Relaxed surfaces of Na2PtH2F8 (C2/m)

Miller indices refer to the conventional cell with roughly a = 7.5 Å, b = 8.3 Å, c = 5.6 Å, beta = 113.8°. A slab's termination, or an adsorbate's site, needn't be the most stable one. Unless it was free, the lattice is the bulk crystal's, which may come from another functional.

A (100) slab (32 F, 8 H, 8 Na and 4 Pt atoms), relaxed in r2SCAN:
52
Lattice="5.448 0 0 0 8.1113 0 0 0 27.1009" pbc="T T F"
F 4.354 0 7.646
F 1.918 1.392 7.564
F 1.918 6.719 7.564
F 0.924 4.056 7.882
H 1.875 4.056 7.913
Na 5.38 1.98 8.47
F 3.432 4.056 8.458
Na 5.38 6.131 8.47
Pt 2.702 0 8.643
H 3.215 4.056 9.407
F 0.975 0 9.595
F 3.528 1.409 9.727
F 3.528 6.703 9.727
F 0.42 2.692 10.672
F 0.42 5.419 10.672
F 2.929 4.056 10.838
H 0.469 0 10.974
F 5.384 0 11.781
Pt 1.223 4.056 11.799
Na 3.988 1.872 11.911
Na 3.988 6.24 11.911
F 2.587 0 12.137
H 1.951 0 12.844
F 4.979 4.056 12.762
F 2.019 2.677 12.917
F 2.019 5.434 12.917
F 4.336 1.378 14.184
F 4.336 6.733 14.184
F 1.377 0 14.339
H 4.404 4.056 14.257
F 3.769 4.056 14.964
Na 2.368 2.184 15.19
Na 2.368 5.927 15.19
Pt 5.132 0 15.302
F 0.972 4.056 15.32
H 0.439 4.056 16.127
F 3.427 0 16.263
F 0.488 1.363 16.429
F 0.488 6.748 16.429
F 2.828 2.647 17.374
F 2.828 5.464 17.374
F 5.381 4.056 17.506
H 3.14 0 17.694
Pt 3.654 4.056 18.458
F 2.924 0 18.643
Na 0.976 2.076 18.631
Na 0.976 6.036 18.631
H 4.481 0 19.188
F 5.431 0 19.219
F 4.438 2.663 19.537
F 2.001 4.056 19.455
F 4.438 5.448 19.537

A (110) slab (16 F, 4 H, 4 Na and 2 Pt atoms), relaxed in r2SCAN:
26
Lattice="5.448 0 0 1.5134 5.264 0 0 0 24.8642" pbc="T T F"
F 5.47 2.187 7.356
H 4.971 1.615 7.917
F 3.334 4.752 8.148
Na 1.43 3.583 8.511
F 4.345 0.472 8.923
F 1.913 1.731 9.762
Pt 4.202 5.209 9.811
F 4.983 3.43 9.867
F 2.518 4.694 10.658
Na 5.484 1.647 11.274
F 3.564 0.389 11.502
H 1.978 3.732 11.716
F 1.395 3.224 12.281
F 4.053 3.025 12.584
H 3.47 2.517 13.149
F 0.37 0.596 13.362
Na 5.412 4.602 13.59
F 2.93 1.555 14.206
F 5.912 2.82 14.997
Pt 1.246 1.04 15.053
F 3.535 4.519 15.102
F 5.037 0.514 15.941
Na 4.018 2.667 16.354
F 2.114 1.497 16.716
H 5.925 4.634 16.947
F 5.426 4.062 17.508

A (22-1) slab (32 F, 8 H, 8 Na and 4 Pt atoms), relaxed in r2SCAN:
52
Lattice="5.4772 0 0 1.9376 10.1594 0 0 0 25.5765" pbc="T T F"
F 4.278 5.923 7.589
F 2.659 8.274 7.745
F 1.667 5.818 8.276
F 2.594 0.716 8.353
H 2.364 2.264 8.745
Na 6.344 9.148 8.769
Na 5.55 4.47 8.934
Pt 3.191 6.808 8.892
H 1.901 0.443 8.969
F 2.02 3.074 9.097
F 4.707 7.879 9.523
F 0.739 0.259 9.885
F 3.757 5.363 10.085
F 4.643 2.584 10.206
F 2.121 7.74 10.287
F 3.732 0.059 10.757
F 0.987 4.962 10.999
H 6.606 7.371 11.311
Pt 5.241 1.128 11.353
Na 2.89 3.712 11.354
Na 4.079 8.635 11.598
H 5.839 5.088 11.708
F 1.268 2.186 11.986
F 5.969 7.36 12.039
F 2.292 9.829 12.493
F 4.238 1.996 12.77
F 4.764 4.727 12.807
F 3.17 7.053 13.083
F 4.971 9.523 13.537
F 2.256 4.537 13.59
H 3.162 1.635 13.869
Na 6.86 8.247 13.978
Na 0.634 3.011 14.222
Pt 3.76 5.595 14.224
H 4.333 9.512 14.266
F 2.538 1.761 14.577
F 5.27 6.664 14.819
F 3.341 9.142 15.29
F 4.359 4.139 15.37
F 5.245 1.36 15.491
F 2.785 6.464 15.692
F 6.232 9.003 16.054
F 1.505 3.649 16.48
Na 3.452 2.253 16.643
H 1.624 6.28 16.607
Pt 2.271 10.074 16.685
H 1.16 4.459 16.832
Na 4.595 7.734 16.808
F 6.408 6.007 17.224
F 1.857 0.905 17.301
F 2.803 8.608 17.831
F 4.724 0.8 17.987

A (021) slab (32 F, 8 H, 8 Na and 4 Pt atoms), relaxed in r2SCAN:
52
Lattice="6.5719 0 0 -1.6149 7.1831 0 0 0 27.886" pbc="T T F"
F 3.175 6.417 7.468
F 2.899 1.579 8.187
H 2.999 2.507 8.37
F 2.678 4.008 8.607
F 5.262 5.4 8.87
Na 1.404 0.236 9.206
Pt 3.366 5.717 9.226
Na 0.426 3.988 9.472
F 1.489 6.05 9.621
H 5.144 1.701 9.809
F 5.613 0.273 9.882
F 5.089 2.658 9.866
F 1.383 2.157 10.536
F 3.573 5.044 11.075
F -0.076 4.537 11.618
F -0.528 6.963 11.676
H -0.135 5.48 11.781
F 3.516 1.253 12.011
Na 4.578 3.33 12.187
Pt 1.621 1.526 12.366
Na 3.606 6.877 12.477
F -0.276 1.797 12.699
F 2.168 3.259 13.065
H 1.764 4.752 13.05
F 1.719 5.694 13.207
F 4.677 5.167 13.702
F 1.847 0.891 14.184
F 4.805 0.364 14.679
H 4.76 1.306 14.836
F 4.355 2.798 14.821
F 0.227 4.261 15.187
Na 1.302 6.364 15.409
Pt 4.903 4.532 15.52
Na 1.945 2.728 15.699
F 3.008 4.805 15.875
H 0.086 0.578 16.105
F -1.136 6.278 16.21
F 0.028 1.52 16.268
F 2.95 1.014 16.811
F 5.14 3.901 17.35
F 1.434 3.399 18.02
F 0.91 5.784 18.004
H 1.379 4.357 18.077
F 5.035 0.007 18.265
Na 6.098 2.07 18.414
Pt 3.157 0.341 18.66
Na 5.12 5.821 18.68
F 1.262 0.658 19.016
F 3.846 2.05 19.279
H 3.524 3.551 19.516
F 3.625 4.479 19.699
F 1.733 6.824 20.418
